Relaxed structures from a DFT study of Bi on Hf's site in HfSiO4 (I41/amd)

They can include metastable forms and reference structures, such as a clean host or a free molecule. Learned potentials proposed many of the starting structures, and made any amorphous part.

A periodic cell (BiHf29O120Si30, charge +1), relaxed in HSE06:
180
Lattice="9.8859 3.2953 8.9375 3.2953 -9.8859 -8.9375 -3.2953 9.8859 -8.9375" pbc="T T T"
O -0.001 1.199 -15.971
O 1.213 -3.299 -14.485
O 1.212 -0.006 -13.819
Hf 3.295 0.003 -13.417
Si 0.003 3.294 -13.399
O 3.295 -2.08 -12.999
O 3.296 2.079 -12.991
O 0.003 2.08 -12.327
O 0.003 4.509 -12.328
Si 3.295 -3.296 -11.942
Si 3.297 3.294 -11.917
O 2.081 -0.014 -11.503
O 4.509 -0.014 -11.503
O -2.085 6.589 -11.501
O 2.082 -3.296 -10.845
O 4.508 -3.295 -10.845
O 2.087 3.291 -10.839
O 4.508 3.291 -10.839
Si 3.295 -6.596 -10.441
Si 3.294 0.004 -10.441
Hf 0.005 3.292 -10.424
Hf 6.59 3.295 -10.426
O 6.585 -1.217 -10.015
O 0.003 1.207 -10.014
O 6.587 1.209 -10.015
O 0.002 5.377 -10.012
O 3.298 5.38 -9.351
O 3.295 -7.785 -9.346
O 3.295 -5.386 -9.323
O 3.294 -1.206 -9.323
O 3.295 1.194 -9.346
Bi 3.295 -3.296 -8.938
Si 0.002 -0.005 -8.937
Si 6.586 -0.003 -8.938
Hf 3.298 3.306 -8.941
Si 0 6.59 -8.938
O 1.205 -3.296 -8.552
O 5.385 -3.295 -8.552
O 1.216 3.292 -8.525
O 5.377 3.295 -8.524
O 7.803 3.295 -8.524
O 5.374 -6.586 -7.861
O 1.216 -0.005 -7.861
O 5.371 -0.003 -7.861
O 7.798 -0.004 -7.862
O -1.213 6.588 -7.863
O 1.213 6.593 -7.863
Si 0.004 3.293 -7.45
Hf 3.298 6.596 -7.451
Hf 3.296 -6.63 -7.424
Si 6.595 -3.295 -7.434
Hf 3.293 0.039 -7.424
Si 6.59 3.295 -7.449
O 3.295 -4.509 -7.031
O 3.294 -2.083 -7.031
O 3.296 2.096 -7.033
O 9.884 2.074 -7.037
O 3.296 4.515 -7.037
O 6.577 -4.509 -6.373
O 6.576 -2.081 -6.373
O 0.003 2.082 -6.373
O 6.587 2.082 -6.373
O 0.001 4.506 -6.375
O 6.593 4.507 -6.373
O -0.002 8.675 -6.375
Hf 6.595 -6.594 -5.958
Hf 6.591 0.005 -5.959
Si 3.295 3.31 -5.956
Si 9.885 3.28 -5.956
Hf 0 6.59 -5.974
Hf 6.59 6.585 -5.959
Si 3.295 -3.296 -5.934
O 4.507 -6.594 -5.543
O 2.083 0.002 -5.543
O 4.502 0.001 -5.543
O 8.67 -0.004 -5.548
O 2.081 6.594 -5.547
O 4.51 6.594 -5.548
O 8.679 6.588 -5.543
O 2.08 -3.296 -4.876
O 4.51 -3.296 -4.876
O 8.669 -3.297 -4.885
O 2.083 3.301 -4.882
O 4.508 3.302 -4.881
O 8.673 3.288 -4.881
O 2.084 9.887 -4.882
Hf 6.593 -3.296 -4.459
Si 3.292 0.001 -4.461
Si 9.884 -0.003 -4.477
Hf 0 3.292 -4.479
Hf 6.59 3.295 -4.469
Si 3.296 6.593 -4.477
O 6.592 -5.38 -4.055
O 6.584 -1.213 -4.056
O -0.001 1.216 -4.053
O 6.584 1.212 -4.056
O 0 5.375 -4.062
O 6.597 5.377 -4.056
O 6.596 7.802 -4.056
O 9.884 -5.379 -3.392
O 3.291 -1.214 -3.391
O 9.883 -1.213 -3.395
O 3.292 1.215 -3.39
O 9.884 1.206 -3.395
O 3.297 5.383 -3.395
O 3.298 7.803 -3.395
Hf 3.295 -3.296 -2.964
Hf 9.883 -3.301 -2.98
Si 6.576 0 -2.982
Hf 3.301 3.295 -2.979
Hf 9.88 3.295 -2.979
Si 6.605 6.59 -2.982
Hf 3.298 9.891 -2.98
O 5.379 -3.294 -2.563
O 7.804 -3.292 -2.565
O 11.967 -3.282 -2.565
O 1.214 3.309 -2.565
O 5.378 3.298 -2.565
O 7.803 3.292 -2.565
O 5.377 9.882 -2.565
O 1.208 0.004 -1.901
O 5.37 0.001 -1.901
O 7.789 0 -1.904
O 5.391 6.59 -1.904
O 7.811 6.589 -1.901
Si 6.592 -3.292 -1.488
Hf 3.29 0.003 -1.487
Hf 9.846 -0.002 -1.514
Si 6.59 3.295 -1.489
Hf 3.334 6.592 -1.514
Si 6.589 9.882 -1.488
O 9.889 -4.506 -1.077
O 3.293 -2.083 -1.075
O 9.891 -2.079 -1.077
O 3.291 2.087 -1.076
O 9.888 2.076 -1.077
O 3.292 4.514 -1.077
O 6.593 -2.079 -0.413
O 6.59 2.082 -0.414
O 6.59 4.508 -0.414
O 6.588 8.669 -0.413
O 6.587 11.095 -0.414
Si 9.89 -3.293 0
Hf 6.58 0.002 0.004
Si 3.293 3.299 0
Hf 6.601 6.587 0.004
Hf 6.588 13.17 -0.004
O 2.078 0.002 0.413
O 4.505 0.003 0.414
O 8.691 -0.001 0.408
O 4.489 6.59 0.408
O 8.676 6.587 0.414
O 8.678 -3.292 1.076
O 11.105 -3.293 1.077
O 4.505 3.298 1.077
O 8.676 3.292 1.077
Si 3.291 0.001 1.488
Si 9.881 -0.001 1.503
Hf 6.59 3.295 1.488
Hf 6.587 9.88 1.487
O 6.594 -1.209 1.901
O 6.594 1.212 1.901
O 6.586 5.378 1.901
O 6.586 7.799 1.901
O 9.9 -1.215 2.565
O 3.291 1.213 2.565
O 9.899 1.213 2.565
Si 6.592 0.002 2.979
Hf 9.88 3.298 2.98
Si 6.589 6.588 2.979
O 5.378 3.294 3.392
O 7.803 3.296 3.392
O 7.806 0 4.053
O 7.801 6.589 4.055
Hf 9.882 0 4.479
Si 6.59 3.295 4.469
O 9.884 2.084 4.882
O 6.591 2.083 5.545
Si 9.883 3.296 5.958
O 8.673 3.299 7.036

A periodic cell (BiHf29O120Si30, net moment 1 μB), relaxed in HSE06:
180
Lattice="9.8859 3.2953 8.9375 3.2953 -9.8859 -8.9375 -3.2953 9.8859 -8.9375" pbc="T T T"
O -0.002 1.197 -15.971
O 1.21 -3.298 -14.483
O 1.21 -0.007 -13.82
Hf 3.293 0.003 -13.414
Si 0.002 3.288 -13.4
O 3.295 -2.078 -13.022
O 3.301 2.086 -12.99
O 0.005 2.078 -12.322
O 0.003 4.505 -12.33
Si 3.295 -3.296 -11.956
Si 3.299 3.303 -11.918
O 2.082 0.012 -11.508
O 4.506 0.01 -11.507
O -2.085 6.586 -11.494
O 2.044 -3.296 -10.926
O 4.546 -3.295 -10.926
O 2.086 3.31 -10.844
O 4.512 3.311 -10.844
Si 3.296 -6.643 -10.437
Si 3.294 0.052 -10.437
Hf 0.01 3.292 -10.428
Hf 6.59 3.295 -10.427
O 6.594 -1.21 -10.02
O 0.006 1.211 -10.01
O 6.584 1.213 -10.013
O 0.002 5.377 -10.011
O 3.294 -7.851 -9.363
O 3.296 1.26 -9.363
O 3.297 -5.473 -9.314
O 3.293 -1.118 -9.314
O 3.301 5.39 -9.348
Bi 3.295 -3.296 -8.938
Si 0.001 -0.004 -8.937
Si 6.587 -0.001 -8.939
Hf 3.3 3.318 -8.936
Si 0 6.59 -8.938
O 1.118 -3.298 -8.562
O 5.472 -3.294 -8.562
O 1.221 3.297 -8.524
O 5.379 3.301 -8.523
O 7.802 3.289 -8.523
O 5.381 -6.595 -7.855
O 1.21 0.003 -7.855
O 5.379 0.006 -7.856
O 7.802 -0.006 -7.866
O -1.214 6.588 -7.864
O 1.213 6.592 -7.864
Si 0.009 3.292 -7.45
Hf 3.297 -6.619 -7.431
Si 6.642 -3.295 -7.438
Hf 3.294 0.028 -7.431
Si 6.59 3.295 -7.448
Hf 3.298 6.601 -7.448
O 3.297 2.098 -7.033
O 9.882 2.07 -7.03
O 3.299 4.52 -7.03
O 3.295 -4.547 -6.949
O 3.295 -2.045 -6.949
O 6.601 -4.507 -6.368
O 6.603 -2.082 -6.367
O 0.003 2.081 -6.372
O 6.592 2.083 -6.372
O 0.004 4.506 -6.381
O 6.589 4.507 -6.372
O -0.004 8.675 -6.381
Hf 6.593 -6.59 -5.957
Hf 6.589 0.003 -5.959
Si 3.298 3.307 -5.956
Si 9.883 3.283 -5.956
Hf 0 6.59 -5.971
Hf 6.592 6.587 -5.959
Si 3.295 -3.296 -5.919
O 8.669 -0.005 -5.553
O 4.512 6.595 -5.553
O 4.513 -6.613 -5.535
O 2.078 0.022 -5.535
O 4.508 0.023 -5.534
O 2.085 6.593 -5.546
O 8.673 6.567 -5.534
O 2.077 -3.296 -4.854
O 4.513 -3.295 -4.854
O 8.677 -3.302 -4.886
O 2.085 3.302 -4.882
O 4.51 3.296 -4.882
O 8.671 3.294 -4.882
O 2.078 9.886 -4.88
Hf 6.594 -3.293 -4.462
Si 3.293 0.006 -4.463
Si 9.879 -0.003 -4.475
Hf 0.002 3.292 -4.476
Hf 6.59 3.295 -4.469
Si 3.302 6.593 -4.475
O 6.591 -5.374 -4.058
O 6.583 -1.21 -4.055
O -0.006 1.208 -4.052
O 6.589 1.215 -4.056
O 0 5.372 -4.084
O 6.591 5.375 -4.056
O 6.597 7.8 -4.055
O 9.889 -5.378 -3.393
O 3.292 -1.21 -3.392
O 9.864 -1.218 -3.403
O 3.29 1.216 -3.385
O 9.863 1.213 -3.403
O 3.318 5.377 -3.403
O 3.317 7.808 -3.403
Hf 3.295 -3.296 -2.967
Hf 9.887 -3.298 -2.981
Si 6.578 0.002 -2.982
Hf 3.299 3.297 -2.978
Hf 9.882 3.293 -2.978
Si 6.603 6.588 -2.982
Hf 3.294 9.888 -2.981
O 5.38 -3.292 -2.557
O 7.804 -3.292 -2.566
O 11.97 -3.306 -2.57
O 1.213 3.283 -2.571
O 5.379 3.293 -2.566
O 7.802 3.297 -2.566
O 5.377 9.882 -2.566
O 1.209 -0.015 -1.906
O 5.365 0.004 -1.907
O 7.787 0.002 -1.904
O 5.393 6.588 -1.904
O 7.816 6.586 -1.907
Si 6.593 -3.286 -1.488
Hf 3.285 0.002 -1.49
Hf 9.857 -0.002 -1.507
Si 6.59 3.295 -1.49
Hf 3.323 6.592 -1.507
Si 6.587 9.876 -1.488
O 9.892 -4.509 -1.075
O 3.293 -2.082 -1.074
O 9.882 -2.086 -1.083
O 3.289 2.084 -1.072
O 9.88 2.083 -1.082
O 3.301 4.507 -1.082
O 6.588 -2.074 -0.413
O 6.585 2.084 -0.415
O 6.596 4.506 -0.415
O 6.592 8.664 -0.413
O 6.584 11.086 -0.411
Si 9.889 -3.295 -0.001
Hf 6.567 0.005 -0.002
Si 3.294 3.298 0.001
Hf 6.614 6.585 -0.002
Hf 6.585 13.158 0.001
O 2.074 -0.002 0.413
O 4.495 0.006 0.41
O 8.625 0 0.425
O 4.555 6.589 0.425
O 8.686 6.584 0.41
O 8.674 -3.29 1.072
O 11.097 -3.301 1.082
O 4.508 3.301 1.075
O 8.673 3.289 1.075
Si 3.285 0.003 1.487
Si 9.834 -0.001 1.499
Hf 6.59 3.295 1.489
Hf 6.588 9.875 1.49
O 6.576 -1.209 1.906
O 6.574 1.217 1.906
O 6.607 5.373 1.906
O 6.605 7.799 1.906
O 9.874 -1.214 2.57
O 3.292 1.213 2.566
O 9.875 1.211 2.569
Si 6.583 0.004 2.98
Hf 9.884 3.294 2.981
Si 6.598 6.586 2.98
O 5.378 3.298 3.393
O 7.803 3.292 3.393
O 7.799 0.006 4.052
O 7.807 6.59 4.058
Hf 9.883 -0.003 4.476
Si 6.59 3.295 4.469
O 9.885 2.078 4.88
O 6.588 2.083 5.544
Si 9.882 3.287 5.957
O 8.669 3.279 7.031

A periodic cell (BiHf29O120Si30, charge -1), relaxed in HSE06:
180
Lattice="9.8859 3.2953 8.9375 3.2953 -9.8859 -8.9375 -3.2953 9.8859 -8.9375" pbc="T T T"
O -0.003 1.196 -15.973
O 1.208 -3.297 -14.482
O 1.208 -0.006 -13.821
Hf 3.29 0.003 -13.41
Si 0.002 3.284 -13.402
O 3.294 -2.075 -13.04
O 3.308 2.094 -12.987
O 0.007 2.078 -12.317
O 0.001 4.502 -12.331
Si 3.295 -3.296 -11.968
Si 3.302 3.313 -11.919
O 2.083 0.033 -11.514
O 4.504 0.028 -11.511
O -2.085 6.584 -11.489
O 2.01 -3.295 -10.999
O 4.58 -3.296 -10.999
O 2.086 3.333 -10.85
O 4.518 3.337 -10.85
Si 3.297 -6.685 -10.433
Si 3.293 0.094 -10.433
Hf 0.015 3.293 -10.431
Hf 6.591 3.295 -10.429
O 6.601 -1.204 -10.026
O 0.009 1.214 -10.006
O 6.58 1.216 -10.011
O 0.001 5.376 -10.011
O 3.293 -7.917 -9.389
O 3.298 1.326 -9.39
O 3.3 -5.547 -9.307
O 3.29 -1.043 -9.307
O 3.305 5.401 -9.345
Bi 3.295 -3.296 -8.938
Si 0.001 -0.003 -8.936
Si 6.588 -0.001 -8.939
Hf 3.303 3.334 -8.932
Si 0 6.59 -8.938
O 5.548 -3.291 -8.568
O 1.227 3.302 -8.524
O 5.381 3.307 -8.522
O 7.8 3.283 -8.522
O 5.386 0.012 -7.851
O 7.805 -0.009 -7.87
O -1.214 6.589 -7.865
O 1.214 6.591 -7.865
O 5.387 -6.601 -7.849
O 1.204 0.01 -7.849
Hf 3.297 -6.605 -7.438
Si 6.685 -3.294 -7.442
Hf 3.294 0.014 -7.438
Si 0.016 3.29 -7.45
Si 6.591 3.295 -7.447
Hf 3.298 6.606 -7.444
O 3.299 2.099 -7.036
O 9.879 2.066 -7.023
O 3.302 4.524 -7.023
O 3.295 -4.581 -6.876
O 3.296 -2.01 -6.876
O 6.62 -4.505 -6.364
O 6.625 -2.083 -6.362
O 0.004 2.081 -6.37
O 6.597 2.083 -6.372
O 0.007 4.506 -6.386
O 6.584 4.506 -6.372
O -0.007 8.675 -6.386
Hf 6.59 -6.586 -5.955
Hf 0.001 -0.006 -5.955
Hf 6.587 0.001 -5.959
Si 3.3 3.303 -5.957
Si 9.881 3.287 -5.957
Hf 0 6.59 -5.969
Hf 6.594 6.589 -5.959
Si 3.295 -3.296 -5.907
O 8.669 -0.007 -5.558
O 4.513 6.597 -5.558
O 4.519 -6.632 -5.526
O 2.072 0.041 -5.526
O 4.517 0.044 -5.524
O 8.665 6.546 -5.524
O 2.088 6.591 -5.544
O 8.685 -3.308 -4.888
O 2.087 3.301 -4.884
O 4.513 3.288 -4.883
O 8.668 3.302 -4.883
O 2.072 9.886 -4.876
O 2.074 -3.297 -4.836
O 4.516 -3.295 -4.836
Hf 6.594 -3.291 -4.466
Si 3.294 0.011 -4.464
Si 9.875 -0.002 -4.474
Hf 0.005 3.291 -4.472
Hf 6.591 3.295 -4.469
Si 3.306 6.592 -4.474
O 6.591 -5.368 -4.062
O 6.585 -1.208 -4.054
O 6.598 1.217 -4.055
O 0.001 5.369 -4.102
O 6.583 5.373 -4.055
O 6.597 7.798 -4.054
O -0.012 1.201 -4.049
O 9.895 -5.378 -3.394
O 3.294 -1.208 -3.394
O 9.845 -1.224 -3.412
O 3.288 1.217 -3.379
O 9.842 1.221 -3.413
O 3.339 5.369 -3.413
O 3.337 7.814 -3.412
Hf 3.295 -3.296 -2.969
Hf 9.891 -3.295 -2.982
Si 6.583 0.005 -2.981
Hf 3.297 3.298 -2.979
Hf 9.885 3.291 -2.979
Si 6.599 6.585 -2.981
Hf 3.29 9.884 -2.982
O 5.38 -3.289 -2.552
O 7.805 -3.292 -2.567
O 11.972 -3.325 -2.573
O 1.213 3.261 -2.576
O 5.379 3.288 -2.566
O 7.802 3.302 -2.566
O 5.377 9.882 -2.567
O 1.21 -0.038 -1.913
O 5.362 0.006 -1.914
O 7.787 0.003 -1.902
O 5.394 6.587 -1.902
O 7.82 6.583 -1.915
Si 6.595 -3.279 -1.488
Hf 3.28 0.002 -1.493
Hf 9.872 -0.002 -1.499
Si 6.591 3.295 -1.491
Hf 3.31 6.592 -1.499
Si 6.586 9.869 -1.488
O 9.896 -4.512 -1.074
O 3.294 -2.082 -1.073
O 9.875 -2.092 -1.088
O 3.286 2.08 -1.068
O 9.874 2.09 -1.087
O 3.308 4.5 -1.087
O 6.583 -2.069 -0.414
O 6.578 2.085 -0.415
O 6.603 4.505 -0.415
O 6.598 8.659 -0.414
O 6.581 11.074 -0.407
Si 9.889 -3.295 -0.002
Hf 6.552 0.007 -0.005
Si 3.295 3.298 0.002
Hf 6.629 6.582 -0.005
Hf 6.583 13.142 0.005
O 2.069 -0.008 0.414
O 4.484 0.009 0.407
O 10.929 -0.006 0.369
O 8.697 6.581 0.407
O 8.56 0.002 0.452
O 4.622 6.588 0.452
O 8.671 -3.287 1.068
O 11.091 -3.308 1.087
O 4.511 3.305 1.073
O 8.67 3.284 1.073
Si 3.279 0.004 1.488
Si 9.792 -0.002 1.495
Hf 6.591 3.295 1.491
Hf 6.588 9.87 1.493
O 6.553 -1.21 1.913
O 6.549 1.222 1.912
O 6.632 5.368 1.912
O 6.629 7.8 1.913
O 9.852 -1.213 2.576
O 3.292 1.214 2.567
O 9.857 1.208 2.573
Si 6.573 0.006 2.981
Si 6.609 6.584 2.981
O 5.378 3.304 3.394
O 7.803 3.286 3.394
O 7.792 0.012 4.049
O 7.814 6.59 4.062
Hf 9.882 -0.005 4.472
Si 6.591 3.295 4.469
O 9.886 2.072 4.876
O 6.582 2.082 5.543
Si 9.88 3.277 5.956
O 8.664 3.253 7.025

A periodic cell (BiHf29O120Si30, charge +1), relaxed in DD-r2SCAN (26.9% exact exchange):
180
Lattice="9.8282 3.2761 8.9057 3.2761 -9.8282 -8.9057 -3.2761 9.8282 -8.9057" pbc="T T T"
O -0.001 1.195 -15.909
O 1.208 -3.28 -14.429
O 1.207 -0.005 -13.773
Hf 3.276 0.002 -13.368
Si 0.002 3.275 -13.35
O 3.276 -2.067 -12.947
O 3.276 2.064 -12.94
O 0.003 2.066 -12.287
O 0.003 4.484 -12.288
Si 3.276 -3.276 -11.896
Si 3.277 3.274 -11.874
O 2.067 -0.017 -11.456
O 4.484 -0.016 -11.456
O -2.071 6.551 -11.456
O 2.071 -3.277 -10.804
O 4.48 -3.276 -10.804
O 2.072 3.27 -10.803
O 4.483 3.27 -10.803
Si 3.276 -6.551 -10.401
Si 3.275 -0.001 -10.401
Hf 0.004 3.273 -10.386
Hf 6.552 3.276 -10.388
O 6.545 -1.212 -9.974
O 0.003 1.202 -9.973
O 6.549 1.204 -9.974
O 0.002 5.344 -9.972
O 3.276 -7.736 -9.314
O 3.276 -5.34 -9.296
O 3.275 -1.212 -9.296
O 3.275 1.184 -9.314
O 3.278 5.346 -9.322
Bi 3.276 -3.276 -8.905
Si 0.002 -0.005 -8.905
Si 6.547 -0.002 -8.905
Hf 3.278 3.283 -8.909
Si -0.001 6.552 -8.905
O 1.211 -3.277 -8.514
O 5.34 -3.276 -8.514
O 1.21 3.273 -8.49
O 5.344 3.275 -8.489
O 7.759 3.277 -8.489
O 5.34 -6.546 -7.837
O 1.212 -0.007 -7.837
O 5.337 -0.005 -7.837
O 7.753 -0.003 -7.837
O -1.208 6.55 -7.838
O 1.207 6.554 -7.838
Hf 3.277 -6.588 -7.396
Si 6.55 -3.276 -7.409
Hf 3.274 0.036 -7.396
Si 0.002 3.274 -7.423
Si 6.552 3.276 -7.422
Hf 3.279 6.556 -7.424
O 3.276 -4.481 -7.006
O 3.275 -2.072 -7.006
O 3.276 2.081 -7.004
O 9.827 2.062 -7.008
O 3.276 4.49 -7.008
O 6.536 -4.484 -6.355
O 6.535 -2.067 -6.355
O 0.003 2.068 -6.354
O 6.548 2.069 -6.354
O 0.001 4.481 -6.355
O 6.555 4.483 -6.354
O -0.002 8.623 -6.355
Hf -0.001 6.552 -5.951
Hf 6.557 -6.555 -5.936
Si 3.276 -3.276 -5.914
Hf 6.552 0.005 -5.937
Si 3.276 3.29 -5.934
Si 9.827 3.262 -5.934
Hf 6.552 6.547 -5.937
O 4.482 -6.554 -5.519
O 2.069 0.001 -5.519
O 4.477 0 -5.519
O 8.618 -0.003 -5.524
O 2.067 6.556 -5.523
O 4.485 6.555 -5.524
O 8.626 6.552 -5.519
O 2.066 -3.276 -4.863
O 4.485 -3.276 -4.863
O 8.616 -3.277 -4.871
O 2.068 3.281 -4.867
O 4.483 3.283 -4.867
O 8.62 3.269 -4.867
O 2.07 9.83 -4.869
Si 9.827 -0.003 -4.46
Hf -0.001 3.274 -4.462
Hf 6.552 3.276 -4.452
Si 3.277 6.555 -4.46
Hf 6.554 -3.276 -4.443
Si 3.273 0.001 -4.445
O 6.553 -5.347 -4.036
O 6.546 -1.207 -4.037
O -0.001 1.211 -4.034
O 6.545 1.207 -4.037
O -0.001 5.343 -4.042
O 6.558 5.345 -4.037
O 6.557 7.759 -4.037
O 9.826 -5.345 -3.384
O 3.272 -1.208 -3.382
O 9.826 -1.207 -3.386
O 3.272 1.21 -3.381
O 9.827 1.201 -3.386
O 3.276 5.351 -3.386
O 3.277 7.759 -3.386
Hf 3.276 -3.276 -2.954
Hf 9.825 -3.281 -2.969
Si 6.538 0 -2.971
Hf 3.281 3.276 -2.968
Hf 9.823 3.276 -2.968
Si 6.565 6.552 -2.971
Hf 3.279 9.833 -2.969
O 7.76 -3.272 -2.551
O 11.896 -3.261 -2.55
O 1.208 3.293 -2.55
O 5.344 3.279 -2.551
O 7.759 3.273 -2.551
O 5.343 9.824 -2.551
O 5.346 -3.275 -2.55
O 1.203 0.006 -1.897
O 5.338 0.001 -1.897
O 7.747 0 -1.901
O 5.357 6.552 -1.901
O 7.766 6.551 -1.897
Si 6.553 -3.273 -1.482
Hf 3.271 0.003 -1.481
Hf 9.792 -0.002 -1.508
Si 6.552 3.276 -1.483
Hf 3.312 6.554 -1.508
Si 6.55 9.825 -1.482
O 9.831 -4.48 -1.069
O 3.273 -2.068 -1.066
O 9.834 -2.064 -1.068
O 3.272 2.074 -1.068
O 9.832 2.062 -1.068
O 3.271 4.49 -1.068
O 6.555 -2.066 -0.415
O 6.552 2.068 -0.415
O 6.551 4.484 -0.415
O 6.548 8.618 -0.415
O 6.549 11.034 -0.416
Si 9.832 -3.274 0
Hf 6.544 0.002 0.004
Si 3.273 3.281 0.001
Hf 6.559 6.55 0.004
Hf 6.55 13.097 -0.003
O 2.065 0.003 0.416
O 4.482 0.003 0.417
O 8.644 0 0.409
O 8.622 6.549 0.417
O 4.459 6.552 0.409
O 8.626 -3.273 1.069
O 11.042 -3.271 1.069
O 4.48 3.279 1.07
O 8.624 3.273 1.07
Si 3.273 0.001 1.483
Si 9.829 0 1.496
Hf 6.552 3.276 1.483
Hf 6.549 9.824 1.482
O 6.557 -1.203 1.898
O 6.558 1.207 1.898
O 6.546 5.345 1.898
O 6.546 7.755 1.898
O 9.844 -1.209 2.551
O 3.272 1.208 2.552
O 9.843 1.208 2.551
Si 6.554 0.002 2.969
Hf 9.823 3.279 2.97
Si 6.549 6.55 2.969
O 5.345 3.275 3.385
O 7.759 3.277 3.385
O 7.763 0 4.035
O 7.757 6.55 4.037
Hf 9.825 0 4.463
Si 6.552 3.276 4.453
O 9.826 2.071 4.87
O 6.553 2.069 5.522
Si 9.826 3.278 5.937
O 8.621 3.282 7.008

A periodic cell (BiHf29O120Si30, net moment 1 μB), relaxed in DD-r2SCAN (26.9% exact exchange):
180
Lattice="9.8282 3.2761 8.9057 3.2761 -9.8282 -8.9057 -3.2761 9.8282 -8.9057" pbc="T T T"
O -0.003 1.192 -15.909
O 1.204 -3.279 -14.427
O 1.204 -0.007 -13.774
Hf 3.273 0.003 -13.365
Si 0.002 3.269 -13.352
O 3.275 -2.064 -12.97
O 3.281 2.072 -12.938
O 0.004 2.065 -12.281
O 0.002 4.481 -12.289
Si 3.275 -3.276 -11.912
Si 3.279 3.283 -11.874
O 2.067 0.01 -11.462
O 4.481 0.009 -11.461
O -2.072 6.548 -11.449
O 2.032 -3.277 -10.887
O 4.518 -3.276 -10.887
O 2.072 3.29 -10.808
O 4.486 3.291 -10.808
Si 3.276 -6.6 -10.398
Si 3.274 0.047 -10.398
Hf 0.009 3.273 -10.389
Hf 6.551 3.276 -10.389
O 6.554 -1.205 -9.979
O 0.005 1.205 -9.969
O 6.545 1.207 -9.972
O 0.001 5.344 -9.971
O 3.274 -7.803 -9.331
O 3.277 -5.432 -9.285
O 3.273 -1.12 -9.285
O 3.276 1.25 -9.331
O 3.281 5.357 -9.318
Bi 3.275 -3.276 -8.905
Si 0 -0.004 -8.904
Si 6.548 -0.001 -8.906
Hf 3.28 3.297 -8.903
Si -0.001 6.552 -8.905
O 1.119 -3.278 -8.524
O 5.431 -3.274 -8.524
O 1.215 3.277 -8.489
O 5.345 3.281 -8.488
O 7.757 3.27 -8.488
O 5.346 -6.555 -7.83
O 1.204 0.003 -7.83
O 5.344 0.005 -7.831
O 7.757 -0.006 -7.84
O -1.209 6.55 -7.839
O 1.207 6.554 -7.839
Hf 3.277 -6.579 -7.404
Si 6.599 -3.275 -7.411
Hf 3.274 0.026 -7.404
Si 0.008 3.273 -7.423
Si 6.551 3.276 -7.42
Hf 3.278 6.562 -7.42
O 3.277 2.084 -7.004
O 9.823 2.057 -7.001
O 3.279 4.495 -7.001
O 3.275 -4.52 -6.923
O 3.275 -2.033 -6.923
O 0.002 2.068 -6.352
O 6.553 2.069 -6.353
O 0.003 4.481 -6.361
O 6.549 4.482 -6.353
O -0.005 8.623 -6.361
O 6.56 -4.482 -6.349
O 6.562 -2.068 -6.348
Hf 6.553 -6.552 -5.935
Si 3.275 -3.276 -5.898
Hf 6.549 0.003 -5.937
Si 3.278 3.288 -5.934
Si 9.825 3.264 -5.934
Hf 6.553 6.549 -5.937
Hf -0.001 6.552 -5.948
O 4.487 -6.574 -5.511
O 2.063 0.022 -5.511
O 4.483 0.022 -5.51
O 8.616 -0.005 -5.528
O 8.619 6.529 -5.51
O 2.07 6.555 -5.521
O 4.486 6.557 -5.528
O 8.623 -3.282 -4.871
O 2.07 3.282 -4.868
O 4.485 3.276 -4.867
O 8.618 3.275 -4.867
O 2.064 9.829 -4.866
O 2.063 -3.277 -4.84
O 4.487 -3.276 -4.84
Si 9.821 -0.003 -4.458
Hf 0.001 3.273 -4.459
Hf 6.551 3.276 -4.452
Si 3.282 6.554 -4.458
Hf 6.554 -3.274 -4.445
Si 3.272 0.006 -4.446
O 0 5.34 -4.064
O 6.552 -5.341 -4.038
O 6.545 -1.205 -4.036
O -0.007 1.204 -4.033
O 6.551 1.209 -4.037
O 6.552 5.342 -4.037
O 6.558 7.757 -4.036
O 9.83 -5.345 -3.384
O 3.272 -1.205 -3.383
O 9.805 -1.212 -3.393
O 3.27 1.211 -3.376
O 9.805 1.207 -3.394
O 3.298 5.344 -3.394
O 3.297 7.764 -3.393
Hf 3.275 -3.276 -2.956
Hf 9.828 -3.278 -2.969
Si 6.539 0.002 -2.97
Hf 3.278 3.278 -2.967
Hf 9.824 3.274 -2.967
Si 6.563 6.549 -2.97
Hf 3.274 9.83 -2.969
O 7.759 -3.273 -2.552
O 11.897 -3.285 -2.555
O 1.207 3.265 -2.556
O 5.345 3.274 -2.551
O 7.758 3.278 -2.551
O 5.343 9.825 -2.552
O 5.346 -3.273 -2.543
O 1.202 -0.014 -1.902
O 5.332 0.004 -1.903
O 7.743 0.001 -1.9
O 7.77 6.548 -1.903
O 5.359 6.55 -1.9
Si 6.554 -3.267 -1.481
Hf 3.265 0.002 -1.484
Hf 9.801 -0.002 -1.5
Si 6.551 3.276 -1.484
Hf 3.301 6.553 -1.5
Si 6.548 9.819 -1.481
O 9.833 -4.484 -1.067
O 3.273 -2.068 -1.065
O 9.824 -2.071 -1.074
O 3.269 2.07 -1.064
O 9.822 2.069 -1.073
O 3.28 4.483 -1.073
O 6.55 -2.061 -0.415
O 6.546 2.07 -0.416
O 6.556 4.482 -0.416
O 6.553 8.612 -0.415
O 6.545 11.023 -0.412
Si 9.831 -3.275 0
Hf 6.529 0.005 0
Si 3.274 3.279 0.002
Hf 6.573 6.547 -0.001
Hf 6.546 13.082 0.002
O 2.059 -0.002 0.417
O 4.47 0.006 0.414
O 8.577 0.001 0.427
O 8.632 6.546 0.414
O 4.526 6.551 0.427
O 8.622 -3.271 1.065
O 11.034 -3.281 1.074
O 4.483 3.282 1.068
O 8.62 3.27 1.068
Si 3.266 0.003 1.483
Si 9.78 -0.001 1.494
Hf 6.551 3.276 1.485
Hf 6.549 9.818 1.485
O 6.538 -1.204 1.904
O 6.536 1.211 1.904
O 6.567 5.34 1.904
O 6.565 7.755 1.904
O 9.817 -1.208 2.558
O 3.272 1.208 2.554
O 9.818 1.206 2.557
Si 6.544 0.004 2.97
Hf 9.825 3.275 2.971
Si 6.558 6.548 2.97
O 5.344 3.279 3.386
O 7.758 3.273 3.386
O 7.755 0.006 4.034
O 7.762 6.551 4.04
Hf 9.824 -0.003 4.461
Si 6.551 3.276 4.454
O 9.827 2.065 4.867
O 6.548 2.069 5.521
Si 9.823 3.269 5.937
O 8.616 3.26 7.003
